Relaxed structures: Pm-3m CsPbCl3(100) on Amm2 BaTiO3(100)

1 cell of CsPbCl3(100) on 2 of BaTiO3(100), with [001] along [010]; the film is strained by +1.0% and +0.8% in the plane and −0.1% along its normal. The learned potential PET-MAD placed the film on the substrate, for up to three pairs of terminations. DFT then relaxed up to 6 Å on each side of the interface, with the rest of the substrate held and the rest of the film rigid, and the same atoms of each slab alone.

The interface (10 Ba, 12 Cl, 4 Cs, 30 O, 4 Pb and 10 Ti atoms), relaxed in r2SCAN+rVV10:
70
Lattice="-4.0028 4.0134 0 -4.024 -4.0134 0 0 0 53.76" pbc="T T F"
O -5.97 -1.949 7.109
O -1.956 -1.949 7.109
Ba -8.022 -0.003 7.156
Ba -4.009 -0.003 7.156
O -3.953 -1.967 9.015
O -5.979 0.068 9.015
O -1.966 0.068 9.015
Ti -6.043 1.973 9.001
O -3.942 2.046 9.015
Ti -2.029 1.973 9.001
O -5.971 -1.951 11.044
O -1.958 -1.951 11.044
Ba -8.021 0.003 11.052
Ba -4.007 0.003 11.052
O -3.937 -1.958 13.014
Ti -2.053 -2.048 13.014
O -5.971 0.081 13.014
O -1.958 0.081 13.014
Ti -2.043 1.965 13.014
O -3.927 2.055 13.014
Ba -4.019 -4.008 15
O -5.97 -1.952 15
O -1.957 -1.952 15
Ba -4.008 0.005 15
O -3.937 -1.958 16.985
Ti -2.053 -2.048 16.985
O -5.971 0.081 16.985
O -1.958 0.081 16.985
Ti -2.043 1.965 16.985
O -3.927 2.055 16.985
Ba -4.019 -4.008 18.971
O -5.97 -1.952 18.971
O -1.957 -1.952 18.971
Ba -4.008 0.005 18.971
Ti -2.068 -2.063 20.947
Ti -2.055 1.953 20.948
O -3.924 -1.954 20.95
O -5.968 0.094 20.95
O -1.95 0.095 20.958
O -3.913 2.063 20.958
O -1.956 -1.95 22.944
O -5.953 -1.935 22.941
Ba -4.009 0.004 22.95
Ba -4.022 -4.012 23.008
Ti -2.076 -2.07 24.869
O -3.896 -1.898 24.926
O -5.911 0.123 24.927
O -1.972 0.118 24.895
Ti -2.073 1.936 24.864
O -3.89 2.041 24.895
Pb -4 0.014 26.857
Cl -5.971 -1.953 27.412
Cl -1.877 -1.872 27.402
Cl -3.985 0.032 29.723
Cs -3.922 -3.911 29.899
Cl -5.955 -1.932 32.521
Cl -1.941 -1.932 32.521
Pb -3.942 0.075 32.521
Cs -3.953 -3.938 35.331
Cl -3.942 0.075 35.331
Cl -5.955 -1.932 38.14
Cl -1.941 -1.932 38.14
Pb -3.942 0.075 38.14
Cs -3.953 -3.938 40.95
Cl -3.942 0.075 40.95
Cl -5.95 -1.918 43.742
Cl -1.949 -1.933 43.742
Pb -3.94 0.09 43.873
Cs -3.938 -3.923 46.075
Cl -3.971 0.068 46.63

The strained slab of Pm-3m CsPbCl3(100) alone (12 Cl, 4 Cs and 4 Pb atoms), relaxed in r2SCAN+rVV10:
20
Lattice="-4.0028 4.0134 0 -4.024 -4.0134 0 0 0 33.6" pbc="T T F"
Pb -3.937 0.083 7.008
Cl -5.947 -1.926 7.358
Cl -5.933 2.083 7.362
Cs -7.942 0.076 9.66
Cl -3.933 0.078 9.658
Cl -5.954 -1.92 12.512
Cl -1.94 -1.919 12.512
Pb -3.942 0.087 12.512
Cs -3.952 -3.926 15.322
Cl -3.942 0.087 15.322
Cl -5.954 -1.92 18.131
Cl -1.94 -1.919 18.131
Pb -3.942 0.087 18.131
Cs -3.952 -3.926 20.941
Cl -3.942 0.087 20.941
Cl -5.949 -1.906 23.733
Cl -1.948 -1.921 23.733
Pb -3.939 0.102 23.864
Cs -3.938 -3.911 26.066
Cl -3.97 0.081 26.621

The interface (10 Ba, 12 Cl, 4 Cs, 30 O, 4 Pb and 10 Ti atoms), relaxed in r2SCAN+rVV10:
70
Lattice="-4.0028 4.0134 0 -4.024 -4.0134 0 0 0 53.76" pbc="T T F"
O -3.867 -1.916 6.732
O -5.926 0.146 6.733
O -1.912 0.146 6.733
O -3.857 2.097 6.732
Ti -6.071 1.95 6.853
Ti -2.057 1.95 6.853
Ba -8.018 0.006 8.65
Ba -4.005 0.006 8.65
O -5.963 -1.945 8.732
O -5.952 2.068 8.732
Ti -2.073 -2.066 10.734
O -3.916 -1.949 10.718
O -5.96 0.1 10.719
O -1.947 0.1 10.719
Ti -2.062 1.947 10.734
O -3.906 2.064 10.718
Ba -4.019 -4.008 12.699
O -5.97 -1.952 12.699
O -1.957 -1.952 12.699
Ba -4.008 0.005 12.699
O -3.937 -1.958 14.685
Ti -2.053 -2.048 14.685
O -5.971 0.081 14.685
O -1.958 0.081 14.685
Ti -2.043 1.965 14.685
O -3.927 2.055 14.685
Ba -4.019 -4.008 16.671
O -5.97 -1.952 16.671
O -1.957 -1.952 16.671
Ba -4.008 0.005 16.671
O -3.937 -1.958 18.657
Ti -2.053 -2.048 18.657
O -5.971 0.081 18.657
O -1.958 0.081 18.657
Ti -2.043 1.965 18.657
O -3.927 2.055 18.657
Ba -4.018 -4.006 20.626
O -5.967 -1.948 20.611
Ba -4.006 0.008 20.626
O -1.961 -1.956 20.66
O -3.925 -1.961 22.649
Ti -2.039 -2.032 22.624
O -5.974 0.093 22.649
O -1.962 0.051 22.652
Ti -2.038 1.972 22.686
O -3.956 2.051 22.653
Ba -4.013 -4 24.544
O -5.96 -1.943 24.504
Ba -4.006 0.006 24.546
O -1.968 -1.963 24.723
Pb -5.994 2.014 27.236
Cl -8.015 -0.007 27.686
Cl -3.984 0.008 27.688
Cl -6.005 2.003 30.094
Cs -5.988 -2.004 30.247
Cl -8.005 0.007 32.893
Cl -3.992 0.007 32.893
Pb -5.993 2.014 32.893
Cs -6.004 -2 35.702
Cl -5.993 2.014 35.702
Cl -8.005 0.007 38.511
Cl -3.992 0.007 38.511
Pb -5.993 2.014 38.511
Cs -6.004 -2 41.321
Cl -5.993 2.014 41.321
Cl -8.001 0.02 44.113
Cl -4 0.005 44.114
Pb -5.991 2.029 44.244
Cs -5.989 -1.984 46.446
Cl -2.019 -2.006 47.001

The interface (10 Ba, 12 Cl, 4 Cs, 30 O, 4 Pb and 10 Ti atoms), relaxed in r2SCAN+rVV10:
70
Lattice="-4.0028 4.0134 0 -4.024 -4.0134 0 0 0 53.76" pbc="T T F"
O -5.97 -1.949 6.955
O -1.956 -1.949 6.955
Ba -8.022 -0.003 7.002
Ba -4.009 -0.003 7.002
Ti -6.043 1.973 8.847
Ti -2.029 1.973 8.847
O -3.953 -1.967 8.861
O -5.979 0.068 8.861
O -1.966 0.068 8.861
O -3.942 2.046 8.861
O -5.971 -1.951 10.89
O -1.958 -1.951 10.89
Ba -8.021 0.003 10.898
Ba -4.007 0.003 10.898
O -3.937 -1.958 12.86
Ti -2.053 -2.048 12.86
O -5.971 0.081 12.86
O -1.958 0.081 12.86
Ti -2.043 1.965 12.86
O -3.927 2.055 12.86
Ba -4.019 -4.008 14.845
O -5.97 -1.952 14.845
O -1.957 -1.952 14.845
Ba -4.008 0.005 14.845
O -3.937 -1.958 16.831
Ti -2.053 -2.048 16.831
O -5.971 0.081 16.831
O -1.958 0.081 16.831
Ti -2.043 1.965 16.831
O -3.927 2.055 16.831
Ba -4.019 -4.008 18.817
O -5.97 -1.952 18.817
O -1.957 -1.952 18.817
Ba -4.008 0.005 18.817
Ti -2.072 -2.066 20.812
O -3.922 -1.95 20.792
O -5.963 0.097 20.792
O -1.95 0.098 20.809
Ti -2.058 1.951 20.764
O -3.91 2.063 20.809
O -1.973 -1.967 22.82
O -5.934 -1.914 22.756
Ba -4.016 -4.005 22.86
Ba -4.006 0.009 22.864
Ti -2.061 1.947 24.596
O -1.927 0.158 24.712
O -3.85 2.087 24.714
Ti -2.076 -2.068 24.764
O -3.894 -1.913 24.852
O -5.927 0.127 24.854
Cl -1.599 -1.585 27.259
Cs -4.86 -0.832 27.703
Pb -1.046 -1.024 30.026
Cl -2.967 1.064 30.118
Cl -3.021 -2.991 30.376
Cs -5.056 -1.017 32.811
Cl -1.043 -1.017 32.811
Cl -3.055 -3.024 35.62
Pb -1.043 -1.017 35.62
Cl -3.044 0.989 35.62
Cs -5.056 -1.017 38.43
Cl -1.043 -1.017 38.43
Cl -3.055 -3.024 41.239
Pb -1.043 -1.017 41.239
Cl -3.044 0.989 41.239
Cs -5.055 -1.032 44.085
Cl -1.047 -1.03 44.109
Cl -3.059 -3.026 46.39
Cl -3.045 0.967 46.387
Pb -1.045 -1.026 46.769

The strained slab of Pm-3m CsPbCl3(100) alone (12 Cl, 4 Cs and 4 Pb atoms), relaxed in r2SCAN+rVV10:
20
Lattice="-4.0028 4.0134 0 -4.024 -4.0134 0 0 0 33.6" pbc="T T F"
Cl -1.176 -1.134 7.006
Cs -4.9 -0.852 7.58
Pb -1.006 -0.969 9.762
Cl -3.012 -2.968 9.887
Cl -2.939 1.106 9.853
Cs -5.055 -1.008 12.662
Cl -1.042 -1.008 12.662
Cl -3.054 -3.015 15.471
Pb -1.042 -1.008 15.471
Cl -3.043 0.999 15.471
Cs -5.055 -1.008 18.281
Cl -1.042 -1.008 18.281
Cl -3.054 -3.015 21.09
Pb -1.042 -1.008 21.09
Cl -3.043 0.999 21.09
Cs -5.054 -1.023 23.936
Cl -1.045 -1.021 23.96
Cl -3.058 -3.017 26.241
Cl -3.044 0.976 26.238
Pb -1.044 -1.016 26.62
